Relaxed surfaces of Cr2AlGe3 (C2)

Miller indices refer to the conventional cell with roughly a = 4.8 Å, b = 8.4 Å, c = 5.0 Å, beta = 118.4°. A slab's termination, or an adsorbate's site, needn't be the most stable one. Unless it was free, the lattice is the bulk crystal's, which may come from another functional.

A (130) slab (10 Al, 20 Cr and 30 Ge atoms), relaxed in r2SCAN with the first 20 atoms held:
60
Lattice="8.2969 0 0 3.9748 9.0549 0 0 0 24.1955" pbc="T T F"
Ge 3.409 3.812 10.043
Cr 6.164 3.788 9.996
Ge 5.397 8.34 10.043
Cr 8.151 8.315 9.996
Cr 4.117 2.068 11.834
Al 6.896 2.066 11.815
Cr 6.104 6.596 11.834
Al 8.884 6.594 11.815
Ge 1.332 2.065 11.868
Ge 3.32 6.593 11.868
Cr 2.009 4.473 12.333
Ge 4.788 4.471 12.346
Cr 3.996 9 12.333
Ge 6.776 8.998 12.346
Ge 7.551 4.497 12.38
Ge 9.538 9.025 12.38
Al 2.741 2.751 14.153
Cr 8.258 2.753 14.172
Al 4.728 7.279 14.153
Cr 10.245 7.281 14.172
Ge 1.23 0.869 7.076
Ge 3.217 5.396 7.076
Al 6.884 0.799 7.161
Al 8.871 5.327 7.161
Cr 4.092 0.689 7.304
Cr 6.079 5.216 7.304
Ge 7.657 3.141 7.395
Ge 9.644 7.669 7.395
Ge 4.71 3.14 7.519
Ge 6.697 7.667 7.519
Cr 2.02 3.19 7.797
Cr 4.007 7.717 7.797
Al 2.714 1.367 9.5
Ge 5.468 1.438 9.484
Cr 8.276 1.401 9.495
Al 4.701 5.894 9.5
Cr 10.264 5.928 9.495
Ge 7.456 5.965 9.484
Ge 8.864 3.815 9.952
Ge 10.851 8.343 9.952
Ge 5.539 2.711 14.228
Ge 7.527 7.239 14.228
Cr 4.163 0.603 14.669
Cr 6.15 5.131 14.669
Ge 6.916 0.566 14.82
Ge 1.46 0.68 14.762
Ge 8.904 5.093 14.82
Ge 3.448 5.208 14.762
Cr 4.133 3.379 16.417
Cr 6.121 7.906 16.417
Al 6.953 3.516 16.605
Al 8.941 8.043 16.605
Ge 9.729 3.289 16.703
Ge 11.716 7.816 16.703
Cr 8.337 1.207 16.938
Cr 10.324 5.735 16.938
Ge 3.059 1.118 17.135
Ge 5.046 5.646 17.135
Ge 5.631 1.412 17.343
Ge 7.618 5.939 17.343

A (110) slab (6 Al, 12 Cr and 18 Ge atoms), relaxed in r2SCAN with the first 12 atoms held:
36
Lattice="6.1101 0 0 -0.2041 7.6106 0 0 0 24.6305" pbc="T T F"
Al 4.115 1.427 10.917
Al 0.958 5.232 10.917
Ge 2.057 2.954 11.219
Ge 5.01 6.759 11.219
Ge 5.065 3.641 12.207
Ge 1.908 7.447 12.207
Cr 0.121 1.401 12.437
Cr 3.074 5.206 12.437
Cr 3.111 2.122 13.444
Cr -0.046 5.927 13.444
Ge 1.104 3.666 13.714
Ge 4.057 7.472 13.714
Ge 2.423 0.162 7.13
Ge 5.376 3.968 7.13
Al 0.637 1.908 7.354
Al 3.59 5.714 7.354
Ge 4.759 0.59 8.17
Ge 1.602 4.395 8.17
Cr 2.984 2.293 8.748
Cr 5.937 6.098 8.748
Cr -0.08 2.991 9.721
Cr 2.873 6.796 9.721
Ge 1.049 0.689 9.864
Ge 4.002 4.494 9.864
Al 1.102 0.695 14.711
Al 4.055 4.501 14.711
Ge 5.054 2.201 15.101
Ge 1.897 6.006 15.101
Cr 3.263 0.528 16.242
Cr 0.106 4.334 16.242
Ge 2.156 2.799 16.327
Ge 5.109 6.604 16.327
Cr 0.171 1.311 17.152
Cr 3.124 5.117 17.152
Ge 4.404 2.935 17.688
Ge 1.247 6.741 17.688

A (100) slab (10 Al, 20 Cr and 30 Ge atoms), relaxed in r2SCAN:
60
Lattice="9.6537 0 0 -4.7996 8.6156 0 0 0 22.7596" pbc="T T F"
Ge 5.943 1.447 6.602
Ge -1.284 5.755 6.602
Ge 8.976 0.184 6.977
Ge 3.467 0.768 6.971
Ge 1.749 4.492 6.977
Ge 5.894 5.076 6.971
Al -1.336 3.246 7.088
Al 1.091 7.553 7.088
Cr 1.099 1.983 7.227
Cr 4.095 3.221 7.154
Cr 3.526 6.291 7.227
Cr -3.132 7.529 7.154
Ge 6.087 3.152 9.007
Ge -1.14 7.46 9.007
Cr 5.322 0.745 9.247
Ge 0.486 3.724 9.179
Cr -1.905 5.053 9.247
Ge 2.914 8.031 9.179
Ge 1.058 0.401 9.257
Cr 8.394 1.831 9.283
Al 2.898 2.177 9.269
Ge 3.485 4.708 9.257
Cr 1.167 6.139 9.283
Al 5.325 6.484 9.269
Cr 2.912 0.633 11.321
Cr 2.261 3.932 11.333
Cr 5.339 4.941 11.321
Cr 4.688 8.24 11.333
Al 7.127 1.091 11.416
Ge 4.652 2.505 11.384
Ge -1.933 3.618 11.377
Al -0.1 5.399 11.416
Ge -2.574 6.813 11.384
Ge 0.494 7.926 11.377
Ge 0.478 2.058 11.493
Ge 2.905 6.365 11.493
Cr -0.172 3.767 13.386
Cr 2.255 8.075 13.386
Al 1.645 0.065 13.483
Ge 2.226 2.625 13.511
Cr 6.411 2.936 13.462
Al 4.072 4.373 13.483
Ge 4.653 6.933 13.511
Cr -0.815 7.244 13.462
Ge 4.82 0.973 13.742
Ge -2.407 5.28 13.742
Ge 8.564 1.441 13.795
Ge 1.338 5.749 13.795
Cr 0.914 1.698 15.511
Cr 3.877 2.716 15.523
Cr 3.341 6.006 15.511
Cr -3.35 7.023 15.523
Al -1.289 3.563 15.712
Al 1.138 7.871 15.712
Ge 1.562 4.124 15.842
Ge 3.989 8.432 15.842
Ge 3.146 0.267 15.852
Ge 5.573 4.575 15.852
Ge 6.326 2.087 16.135
Ge -0.901 6.395 16.135

A (001) slab (6 Al, 12 Cr and 18 Ge atoms), relaxed in r2SCAN with the first 12 atoms held:
36
Lattice="4.8717 0 0 0.0235 8.2968 0 0 0 25.1593" pbc="T T F"
Ge 3.57 0.556 11.485
Cr 1.086 1.949 11.495
Ge 3.538 3.318 11.5
Ge 1.146 4.704 11.485
Cr 3.534 6.098 11.495
Ge 1.114 7.466 11.5
Al 2.346 1.214 13.658
Ge 4.837 2.629 13.675
Cr 2.373 3.993 13.662
Al 4.794 5.362 13.658
Ge 2.413 6.777 13.675
Cr 4.82 8.141 13.662
Ge 2.409 2.714 6.897
Ge 4.856 6.863 6.897
Ge 4.821 1.421 7.023
Ge 2.396 5.57 7.023
Cr 2.381 0.006 7.114
Cr 4.829 4.154 7.114
Ge 1.154 0.663 9.261
Cr 3.602 2.009 9.318
Al 1.219 3.371 9.264
Ge 3.602 4.811 9.261
Cr 1.178 6.157 9.318
Al 3.666 7.519 9.264
Ge 2.296 2.568 15.813
Ge 4.744 6.717 15.813
Ge 4.802 1.134 15.924
Cr 4.704 3.951 15.884
Ge 2.378 5.283 15.924
Cr 2.279 8.1 15.884
Cr 3.483 1.862 17.939
Cr 1.059 6.011 17.939
Al 1.106 3.233 18.125
Al 3.554 7.381 18.125
Ge 1.102 0.379 18.296
Ge 3.55 4.527 18.296
